Relaxed structures from a DFT study of C on As's site at the coherent twin boundary on (111) in GaAs (F-43m); a rotation twin

They can include metastable forms, forms that only their symmetry keeps from distorting, and reference structures, such as a clean host or a free molecule. Many lattices were held, and may come from another functional. Learned potentials proposed many of the starting structures, and made any amorphous part.

A periodic cell with the fault and a point defect at one site (119 As, 1 C and 120 Ga atoms, charge -1), relaxed in r2SCAN:
240
Lattice="12.0318 -6.9465 0 0 13.8931 0 0 0 32.7749" pbc="T T T"
Ga 6.018 -3.473 0.004
Ga 10.036 -3.479 0.025
Ga 0.002 0.002 0.014
Ga 4.007 0.002 0.014
Ga 8.022 -0.001 0.004
Ga 2.005 3.47 0.014
Ga 6.005 3.468 0.026
Ga 10.024 3.473 0.004
Ga 0 6.949 0.004
Ga 4.009 6.949 0.004
Ga 8.019 6.945 0.004
Ga 2.005 10.432 0.025
As 6.02 -3.475 2.455
As 10.048 -3.487 2.484
As 0.003 0.001 2.469
As 4.007 0.001 2.468
As 8.024 -0.003 2.455
As 2.005 3.469 2.468
As 5.993 3.46 2.485
As 10.022 3.471 2.455
As 4.01 6.95 2.455
As 8.018 6.943 2.455
As 0.001 6.95 2.455
As 2.005 10.445 2.484
Ga 8.026 -4.634 3.281
Ga 6.017 -1.159 3.278
Ga 10.031 -1.161 3.281
Ga 2.006 -1.127 3.339
Ga 0.027 2.299 3.339
Ga 3.983 2.299 3.339
Ga 8.017 2.313 3.281
Ga 2.006 5.79 3.278
Ga 6.012 5.785 3.281
Ga 10.025 5.788 3.278
Ga 0.001 9.267 3.281
Ga 4.011 9.267 3.281
As 6.015 -1.158 5.722
As 10.035 -1.161 5.729
As 8.016 2.309 5.729
As 12.031 2.322 5.729
As 2.006 5.786 5.722
As 6.009 5.786 5.729
As 10.029 5.788 5.722
As 4.014 9.268 5.729
As 8.027 9.255 5.729
As 2.006 -1.093 5.799
As 0.057 2.281 5.799
As 3.954 2.281 5.799
Ga 8.023 -2.317 6.54
Ga 10.028 1.157 6.549
Ga 8.022 4.63 6.54
Ga 2.007 8.104 6.54
Ga 6.017 8.103 6.549
Ga 10.042 -5.788 6.557
Ga 4.003 -2.305 6.557
Ga 6.003 1.158 6.557
Ga 0.007 4.616 6.557
Ga 4.006 4.617 6.557
Ga 0.01 11.588 6.557
Ga 2.006 1.156 6.948
As 10.124 -5.785 9.015
As 8.033 -2.323 9.006
As 3.959 -2.236 9.015
C 2.006 1.156 9.006
As 5.92 1.161 9.015
As 10.028 1.156 9.014
As 0.044 4.543 9.015
As 3.968 4.543 9.015
As 8.011 4.623 9.006
As 2.007 8.115 9.006
As 6.017 8.103 9.014
As 0.054 11.657 9.015
Ga 2.006 -0.778 9.685
Ga 0.331 2.123 9.685
Ga 3.68 2.123 9.685
Ga 8.075 -4.651 9.807
Ga 6.014 -1.158 9.798
Ga 10.07 -1.196 9.807
Ga 7.968 2.295 9.807
Ga 5.973 5.75 9.807
Ga 2.006 5.784 9.798
Ga 10.029 5.788 9.798
Ga 0.012 9.316 9.807
Ga 4.001 9.316 9.807
As 2.006 -1.112 12.182
As 0.042 2.29 12.182
As 3.971 2.291 12.181
As 8.031 -4.637 12.262
As 6.008 -1.154 12.263
As 10.036 -1.163 12.263
As 8.014 2.309 12.263
As 2.007 5.777 12.263
As 6.009 5.783 12.262
As 10.037 5.792 12.263
As 0.001 9.27 12.262
As 4.012 9.27 12.262
Ga 10.068 -3.498 13.027
Ga 5.976 3.448 13.027
Ga 2.007 10.465 13.027
Ga 6.023 -3.468 13.071
Ga 0.022 0.011 13.073
Ga 3.99 0.011 13.073
Ga 8.019 -0.01 13.071
Ga 2.006 3.447 13.073
Ga 10.021 3.478 13.071
Ga 0.01 6.947 13.071
Ga 4.003 6.947 13.071
Ga 8.025 6.936 13.071
As 6.02 -3.474 15.535
As 10.043 -3.483 15.505
As 0.003 0 15.536
As 4.01 0 15.536
As 8.024 -0.003 15.535
As 2.006 3.471 15.536
As 6.002 3.464 15.504
As 10.025 3.472 15.535
As 0.002 6.949 15.535
As 4.011 6.949 15.535
As 8.02 6.944 15.534
As 2.006 10.437 15.505
Ga 10.029 -5.79 16.348
Ga 4.01 -2.314 16.348
Ga 8.035 -2.324 16.337
Ga 6.014 1.157 16.348
Ga 0.002 4.628 16.348
Ga 4.01 4.628 16.348
Ga 8.009 4.623 16.337
Ga 2.006 8.118 16.337
Ga 0.002 11.579 16.348
Ga 2.006 1.157 16.357
Ga 10.027 1.157 16.352
Ga 6.017 8.104 16.352
As 10.027 -5.788 18.812
As 4.011 -2.316 18.812
As 8.027 -2.318 18.805
As 2.006 1.158 18.819
As 6.017 1.159 18.812
As 10.027 1.158 18.816
As 0 4.631 18.812
As 4.012 4.631 18.812
As 8.016 4.628 18.805
As 2.006 8.111 18.805
As 6.017 8.105 18.816
As 0.001 11.577 18.812
Ga 8.022 -4.631 19.634
Ga 2.006 -1.158 19.635
Ga 6.019 -1.159 19.626
Ga 10.027 -1.158 19.634
Ga 0 2.316 19.635
Ga 4.011 2.316 19.635
Ga 8.021 2.316 19.634
Ga 2.006 5.793 19.626
Ga 6.016 5.788 19.634
Ga 10.023 5.787 19.626
Ga 0.001 9.263 19.634
Ga 4.01 9.263 19.634
As 8.021 -4.63 22.095
As 2.005 -1.157 22.095
As 6.017 -1.158 22.089
As 10.026 -1.157 22.095
As -0.001 2.317 22.095
As 4.011 2.317 22.095
As 8.021 2.317 22.095
As 2.005 5.791 22.089
As 6.016 5.79 22.095
As 10.025 5.789 22.089
As 0 9.263 22.095
As 4.01 9.263 22.095
Ga 6.015 -3.472 22.922
Ga 10.025 -3.472 22.923
Ga 4.012 0 22.921
Ga 8.02 0 22.922
Ga 2.005 3.476 22.921
Ga 6.015 3.474 22.922
Ga 10.026 3.475 22.922
Ga 0 6.947 22.922
Ga 4.009 6.947 22.922
Ga 8.021 6.947 22.922
Ga 12.029 6.946 22.921
Ga 2.004 10.42 22.923
As 12.03 -6.946 25.395
As 6.016 -3.472 25.395
As 10.026 -3.472 25.395
As 4.011 0 25.395
As 8.02 0.001 25.395
As 2.005 3.476 25.395
As 6.015 3.474 25.395
As 10.025 3.475 25.395
As 0 6.948 25.395
As 4.009 6.948 25.395
As 8.021 6.947 25.395
As 2.005 10.421 25.395
Ga 8.021 -4.63 26.221
Ga 2.005 -1.156 26.22
Ga 6.016 -1.157 26.224
Ga 10.026 -1.157 26.221
Ga 0 2.317 26.22
Ga 4.01 2.317 26.22
Ga 8.02 2.317 26.221
Ga 2.005 5.791 26.224
Ga 6.015 5.79 26.221
Ga 10.025 5.79 26.224
Ga 0 9.264 26.221
Ga 4.01 9.264 26.221
As 8.021 -4.631 28.677
As 2.004 -1.156 28.676
As 6.017 -1.158 28.682
As 10.027 -1.158 28.676
As -0.001 2.316 28.676
As 4.009 2.316 28.676
As 8.018 2.316 28.677
As 2.004 5.792 28.681
As 6.013 5.789 28.676
As 10.023 5.788 28.682
As -0.001 9.264 28.677
As 4.009 9.264 28.677
Ga 10.027 -5.788 29.504
Ga 4.009 -2.314 29.504
Ga 8.025 -2.317 29.506
Ga 2.004 1.159 29.501
Ga 6.014 1.159 29.504
Ga 10.025 1.159 29.498
Ga 0 4.631 29.504
Ga 4.009 4.631 29.504
Ga 8.016 4.63 29.506
Ga 2.005 8.11 29.506
Ga 6.015 8.105 29.498
Ga 0 11.579 29.504
As 10.027 -5.79 31.96
As 4.01 -2.313 31.96
As 8.029 -2.32 31.963
As 2.004 1.158 31.957
As 6.013 1.157 31.96
As 10.025 1.158 31.952
As 0.001 4.63 31.96
As 4.008 4.63 31.96
As 8.011 4.626 31.963
As 12.031 4.633 31.96
As 2.004 8.115 31.963
As 6.015 8.105 31.952

A periodic cell with the fault and a point defect at one site (119 As, 1 C and 120 Ga atoms, charge -1), relaxed in r2SCAN:
240
Lattice="12.0318 -6.9465 0 0 13.8931 0 0 0 32.7749" pbc="T T T"
Ga 6.017 -3.47 0.007
Ga 10.03 -3.474 0.007
Ga 0.003 0.002 0.009
Ga 8.02 0.002 0.009
Ga 10.025 3.472 0.007
Ga 0.004 6.945 0.007
Ga 4.012 6.945 0.009
Ga 8.02 6.945 0.007
Ga 2.007 10.423 0.006
Ga 4.012 0.032 0.062
Ga 2.034 3.458 0.062
Ga 5.989 3.458 0.062
As 6.017 -3.471 2.456
As 10.028 -3.473 2.456
As 0.014 0.008 2.456
As 8.008 0.008 2.456
As 4.011 0.07 2.524
As 2.067 3.439 2.524
As 5.956 3.439 2.523
As 10.026 3.473 2.456
As 0.002 6.946 2.456
As 4.011 6.931 2.456
As 8.021 6.946 2.456
As 2.006 10.421 2.456
Ga 8.022 -4.63 3.274
Ga 2.029 -1.154 3.277
Ga 5.994 -1.154 3.278
Ga 10.016 -1.15 3.257
Ga 0.016 2.334 3.277
Ga 8.007 2.334 3.277
Ga 1.998 5.768 3.278
Ga 6.025 5.768 3.277
Ga 10.039 5.796 3.257
Ga 4.012 9.249 3.257
Ga 0.001 9.263 3.274
Ga 4.012 2.316 3.671
As 8.022 -4.631 5.726
As 10.017 -1.152 5.708
As 2.044 -1.069 5.72
As 5.978 -1.069 5.721
As 0.097 2.306 5.721
C 4.011 2.317 5.717
As 7.925 2.306 5.72
As 2.063 5.712 5.721
As 5.959 5.711 5.721
As 10.037 5.795 5.707
As 0 9.263 5.725
As 4.011 9.251 5.708
Ga 2.336 1.349 6.399
Ga 5.687 1.349 6.399
Ga 4.012 4.252 6.399
Ga 10.081 -5.774 6.52
Ga 4.011 -2.309 6.496
Ga 7.983 -2.276 6.519
Ga 9.974 1.173 6.519
Ga 0.006 4.629 6.496
Ga 8.017 4.629 6.496
Ga 2.02 8.052 6.52
Ga 6.002 8.052 6.52
Ga 0.04 11.617 6.52
As 2.053 1.186 8.916
As 5.968 1.186 8.917
As 4.011 4.577 8.917
As 10.039 -5.783 8.991
As 8.009 -2.307 8.991
As 12.026 -2.312 8.975
As 10.013 1.163 8.991
As 8.027 4.635 8.975
As 2.007 8.09 8.991
As 6.014 8.091 8.991
As 0.011 11.586 8.991
As 4.01 11.572 8.975
Ga 8.021 -4.631 9.796
Ga 10.023 -1.157 9.8
Ga 2.02 -1.123 9.771
Ga 6 -1.124 9.771
Ga 0.037 2.312 9.771
Ga 7.984 2.312 9.771
Ga 2.026 5.758 9.771
Ga 5.994 5.759 9.771
Ga 10.028 5.79 9.8
Ga -0.001 9.262 9.796
Ga 4.01 9.259 9.8
Ga 4.01 2.316 9.853
As 2.009 -1.147 12.242
As 6.012 -1.147 12.242
As 0.011 2.314 12.243
As 8.009 2.314 12.242
As 2.012 5.78 12.243
As 6.008 5.78 12.243
As 8.02 -4.631 12.257
As 10.025 -1.157 12.26
As 4.01 2.316 12.3
As 10.027 5.789 12.26
As -0.001 9.262 12.257
As 4.01 9.261 12.26
Ga 6.015 -3.464 13.066
Ga 10.034 -3.478 13.065
Ga 0.003 0.002 13.071
Ga 4.01 -0.003 13.088
Ga 8.016 0.003 13.072
Ga 2.002 3.475 13.088
Ga 6.018 3.475 13.088
Ga 10.017 3.469 13.065
Ga 0.007 6.942 13.066
Ga 4.01 6.942 13.072
Ga 8.012 6.942 13.065
Ga 2.004 10.429 13.065
As 6.015 -3.47 15.532
As 10.028 -3.474 15.532
As 0 0 15.536
As 4.01 -0.003 15.549
As 8.02 0 15.536
As 2.002 3.475 15.549
As 6.018 3.475 15.549
As 10.023 3.472 15.532
As 0.002 6.945 15.532
As 4.01 6.946 15.536
As 8.018 6.945 15.532
As 2.005 10.422 15.532
Ga 8.021 -2.317 16.354
Ga 12.029 -2.315 16.363
Ga 2.003 1.157 16.363
Ga 6.016 1.157 16.363
Ga 10.027 1.157 16.354
Ga 4.01 4.632 16.363
Ga 8.023 4.632 16.363
Ga 12.03 4.63 16.354
Ga 2.004 8.105 16.354
Ga 6.015 8.106 16.354
Ga 10.024 8.103 16.354
Ga 4.01 11.575 16.363
As 10.025 -5.789 18.818
As 8.021 -2.316 18.818
As 12.029 -2.315 18.824
As 2.004 1.157 18.824
As 6.016 1.157 18.824
As 10.027 1.157 18.818
As 4.01 4.631 18.824
As 8.022 4.632 18.824
As 12.031 4.63 18.818
As 2.004 8.105 18.818
As 6.015 8.105 18.818
As 4.01 11.575 18.824
Ga 8.02 -4.632 19.642
Ga 12.029 -4.632 19.644
Ga 6.016 -1.159 19.643
Ga 10.024 -1.157 19.644
Ga 4.01 2.315 19.644
Ga 8.022 2.314 19.644
Ga 2.004 5.79 19.643
Ga 6.015 5.79 19.643
Ga 10.027 5.789 19.644
Ga -0.001 9.262 19.642
Ga 4.009 9.259 19.644
Ga 2.003 12.734 19.644
As 8.021 -4.631 22.101
As 2.004 -1.158 22.102
As 6.017 -1.158 22.102
As 10.026 -1.158 22.102
As -0.001 2.314 22.102
As 4.01 2.315 22.102
As 8.022 2.314 22.102
As 2.006 5.79 22.102
As 6.015 5.789 22.102
As 10.027 5.789 22.102
As 0 9.262 22.101
As 4.01 9.261 22.102
Ga 6.015 -3.474 22.931
Ga 10.026 -3.474 22.931
Ga 4.01 -0.001 22.93
Ga 8.021 -0.001 22.935
Ga 2.004 3.473 22.93
Ga 6.016 3.473 22.93
Ga 10.026 3.473 22.931
Ga -0.001 6.946 22.931
Ga 4.01 6.947 22.935
Ga 8.021 6.946 22.931
Ga 2.005 10.419 22.931
Ga -0.001 13.892 22.936
As 6.016 -3.472 25.402
As 10.028 -3.474 25.402
As 4.011 0 25.401
As 8.024 -0.001 25.407
As 2.006 3.473 25.401
As 6.017 3.473 25.401
As 10.026 3.473 25.402
As 0.002 6.946 25.402
As 4.011 6.949 25.407
As 8.021 6.946 25.402
As 12.03 6.945 25.408
As 2.006 10.421 25.402
Ga 8.022 -4.631 26.228
Ga 2.007 -1.157 26.232
Ga 6.016 -1.157 26.231
Ga 10.031 -1.16 26.234
Ga 0.002 2.316 26.232
Ga 4.011 2.316 26.227
Ga 8.021 2.316 26.231
Ga 2.007 5.788 26.231
Ga 6.017 5.788 26.231
Ga 10.023 5.787 26.234
Ga 0.001 9.262 26.228
Ga 4.012 9.267 26.234
As 8.022 -4.631 28.68
As 2.006 -1.156 28.686
As 6.017 -1.156 28.685
As 10.036 -1.162 28.69
As 0.002 2.315 28.686
As 4.011 2.316 28.68
As 8.02 2.315 28.686
As 2.008 5.788 28.686
As 6.015 5.788 28.686
As 10.019 5.784 28.69
As 0.001 9.262 28.68
As 4.012 9.272 28.69
Ga 10.027 -5.79 29.506
Ga 4.012 -2.304 29.526
Ga 8.024 -2.315 29.506
Ga 2.009 1.16 29.513
Ga 6.014 1.16 29.513
Ga 10.028 1.157 29.506
Ga 0.011 4.626 29.526
Ga 4.012 4.628 29.513
Ga 8.012 4.626 29.526
Ga 2.008 8.106 29.506
Ga 6.016 8.106 29.506
Ga -0.001 11.578 29.506
As 4.012 -2.29 31.986
As 8.024 -2.314 31.957
As 2.01 1.16 31.966
As 6.013 1.16 31.966
As 10.028 1.156 31.957
As 0.022 4.619 31.986
As 4.011 4.627 31.966
As 8.001 4.619 31.986
As 12.03 4.632 31.957
As 2.008 8.106 31.957
As 6.015 8.106 31.957
As 10.027 8.102 31.957

A periodic cell with the fault and a point defect at one site (119 As, 1 C and 120 Ga atoms, charge -1), relaxed in r2SCAN:
240
Lattice="12.0318 -6.9465 0 0 13.8931 0 0 0 32.7749" pbc="T T T"
Ga 6.017 -3.471 0.005
Ga 10.031 -3.476 0.004
Ga 0.001 -0.001 0.003
Ga 4.012 -0.002 0.001
Ga 8.022 -0.001 0.002
Ga 2.006 3.472 0.001
Ga 6.018 3.472 0.002
Ga 10.025 3.47 0.004
Ga 0.004 6.944 0.005
Ga 4.012 6.945 0.002
Ga 8.02 6.944 0.004
Ga 2.007 10.422 0.004
As 6.017 -3.468 2.461
As 10.033 -3.478 2.46
As 0.001 -0.001 2.458
As 4.011 -0.001 2.457
As 8.022 -0.001 2.458
As 2.006 3.472 2.457
As 6.017 3.472 2.457
As 10.022 3.469 2.46
As 0.006 6.942 2.461
As 4.011 6.945 2.458
As 8.017 6.942 2.46
As 2.006 10.425 2.461
Ga 8.022 -4.632 3.279
Ga 2.006 -1.151 3.293
Ga 6.017 -1.151 3.294
Ga 10.029 -1.16 3.28
Ga 0.008 2.311 3.293
Ga 4.012 2.314 3.278
Ga 8.016 2.31 3.293
Ga 2.013 5.784 3.293
Ga 6.01 5.784 3.293
Ga 10.026 5.787 3.28
Ga 0.001 9.261 3.279
Ga 4.012 9.263 3.28
As 8.022 -4.632 5.728
As 10.029 -1.159 5.73
As 2.008 -1.143 5.748
As 6.014 -1.143 5.748
As 0.015 2.309 5.748
As 4.011 2.315 5.728
As 8.007 2.309 5.748
As 2.018 5.779 5.748
As 6.004 5.778 5.748
As 10.025 5.787 5.73
As 0 9.261 5.728
As 4.011 9.263 5.73
Ga 10.03 -5.789 6.558
Ga 4.011 -2.314 6.565
Ga 8.02 -2.314 6.558
Ga 2.031 1.171 6.613
Ga 5.992 1.172 6.612
Ga 10.024 1.158 6.558
Ga 0.002 4.63 6.565
Ga 4.012 4.602 6.612
Ga 8.021 4.63 6.565
Ga 2.007 8.101 6.558
Ga 6.016 8.101 6.558
Ga 0.003 11.579 6.558
As 10.028 -5.791 9.02
As 4.01 -2.301 9.025
As 8.022 -2.313 9.02
As 10.025 1.156 9.02
As 0.013 4.623 9.025
As 8.008 4.623 9.025
As 2.007 8.104 9.02
As 6.014 8.104 9.02
As -0.001 11.58 9.02
As 2.064 1.191 9.087
As 5.958 1.191 9.086
As 4.011 4.563 9.086
Ga 8.021 -4.631 9.836
Ga 10.038 -1.165 9.831
Ga 1.995 -1.137 9.846
Ga 6.025 -1.137 9.845
Ga 0.013 2.296 9.846
Ga 8.007 2.296 9.846
Ga 2.028 5.786 9.845
Ga 5.992 5.786 9.846
Ga 10.014 5.782 9.831
Ga -0.001 9.262 9.836
Ga 4.01 9.275 9.831
Ga 4.011 2.315 10.227
As 8.021 -4.631 12.287
As 10.035 -1.162 12.281
As 2.061 -1.079 12.289
As 5.96 -1.08 12.288
As 0.095 2.325 12.289
C 4.011 2.316 12.275
As 7.926 2.325 12.289
As 2.045 5.702 12.288
As 5.976 5.702 12.289
As 10.018 5.784 12.281
As 0 9.263 12.287
As 4.011 9.272 12.281
Ga 4.01 0.381 12.954
Ga 2.335 3.283 12.954
Ga 5.686 3.284 12.955
Ga 10.078 -3.49 13.079
Ga 6.004 -3.42 13.079
Ga 0.006 0.004 13.067
Ga 8.014 0.004 13.066
Ga 9.974 3.457 13.079
Ga 0.04 6.911 13.079
Ga 4.01 6.939 13.066
Ga 7.98 6.911 13.079
Ga 2.016 10.473 13.079
As 6.016 -3.464 15.536
As 10.033 -3.478 15.536
As 0.008 0.006 15.534
As 4.01 0.048 15.454
As 8.011 0.006 15.534
As 2.046 3.45 15.453
As 5.975 3.45 15.454
As 10.019 3.469 15.536
As 0.007 6.943 15.536
As 4.01 6.936 15.534
As 8.013 6.943 15.536
As 2.004 10.429 15.536
Ga 4.01 -2.269 16.3
Ga 8.026 -2.308 16.345
Ga 10.022 1.149 16.345
Ga 2.025 1.17 16.346
Ga 5.994 1.17 16.346
Ga 0.04 4.608 16.3
Ga 4.01 4.607 16.345
Ga 7.981 4.609 16.3
Ga 12.025 4.638 16.345
Ga 2.014 8.106 16.345
Ga 6.006 8.106 16.345
Ga 10.029 8.096 16.345
As 4.011 -2.298 18.778
As 8.024 -2.315 18.808
As 2.006 1.159 18.809
As 6.014 1.159 18.809
As 10.028 1.156 18.808
As 0.015 4.623 18.778
As 4.01 4.629 18.809
As 8.005 4.622 18.778
As 12.029 4.631 18.808
As 2.006 8.107 18.808
As 6.014 8.107 18.808
As 10.025 8.102 18.808
Ga 8.021 -4.631 19.625
Ga 2.006 -1.156 19.621
Ga 6.014 -1.155 19.621
Ga 10.039 -1.165 19.611
Ga 0.002 2.316 19.621
Ga 4.01 2.315 19.63
Ga 8.018 2.315 19.621
Ga 2.006 5.787 19.621
Ga 6.014 5.787 19.621
Ga 10.013 5.781 19.611
Ga -0.001 9.262 19.625
Ga 4.01 9.277 19.611
As 8.021 -4.631 22.087
As 2.006 -1.159 22.084
As 6.015 -1.158 22.084
As 10.032 -1.161 22.077
As 0 2.316 22.084
As 4.011 2.316 22.091
As 8.022 2.316 22.084
As 2.005 5.789 22.084
As 6.017 5.789 22.084
As 10.021 5.786 22.077
As 0 9.262 22.087
As 4.011 9.268 22.077
Ga 6.015 -3.473 22.911
Ga 10.027 -3.474 22.911
Ga 4.01 -0.001 22.913
Ga 8.024 -0.002 22.904
Ga 2.005 3.473 22.913
Ga 6.016 3.473 22.913
Ga 10.026 3.473 22.911
Ga 0 6.946 22.911
Ga 4.01 6.95 22.904
Ga 8.021 6.946 22.911
Ga 12.029 6.945 22.903
Ga 2.005 10.42 22.911
As 6.017 -3.474 25.387
As 10.027 -3.473 25.387
As 4.011 -0.001 25.388
As 8.023 -0.001 25.382
As 2.005 3.473 25.388
As 6.017 3.473 25.388
As 10.027 3.473 25.387
As 0 6.946 25.387
As 4.011 6.948 25.382
As 8.022 6.946 25.387
As 2.006 10.419 25.387
As -0.001 13.892 25.381
Ga 8.022 -4.631 26.212
Ga 2.005 -1.158 26.21
Ga 6.019 -1.158 26.21
Ga 10.027 -1.158 26.211
Ga 0 2.314 26.21
Ga 4.012 2.315 26.211
Ga 8.023 2.314 26.211
Ga 2.007 5.79 26.211
Ga 6.016 5.79 26.211
Ga 10.028 5.789 26.211
Ga 0.001 9.262 26.212
Ga 4.012 9.262 26.211
As 8.022 -4.632 28.67
As 2.005 -1.159 28.669
As 6.018 -1.159 28.669
As 10.027 -1.159 28.67
As 0 2.313 28.669
As 4.012 2.315 28.669
As 8.023 2.314 28.669
As 2.007 5.789 28.669
As 6.016 5.789 28.669
As 10.028 5.788 28.67
As 0.001 9.261 28.67
As 4.012 9.261 28.67
Ga 10.027 -5.79 29.495
Ga 4.012 -2.316 29.492
Ga 8.023 -2.317 29.495
Ga 2.007 1.157 29.493
Ga 6.017 1.157 29.493
Ga 10.028 1.157 29.495
Ga 0.002 4.63 29.491
Ga 4.012 4.63 29.493
Ga 8.022 4.63 29.492
Ga 2.007 8.104 29.495
Ga 6.017 8.104 29.495
Ga 0.001 11.576 29.495
As 4.012 -2.316 31.949
As 0.001 4.629 31.949
As 8.022 4.63 31.949
As 8.024 -2.317 31.953
As 2.006 1.156 31.951
As 6.017 1.156 31.951
As 10.029 1.155 31.953
As 4.012 4.63 31.951
As 2.007 8.105 31.953
As 6.016 8.105 31.953
As 10.026 8.102 31.953
As -0.001 11.576 31.953
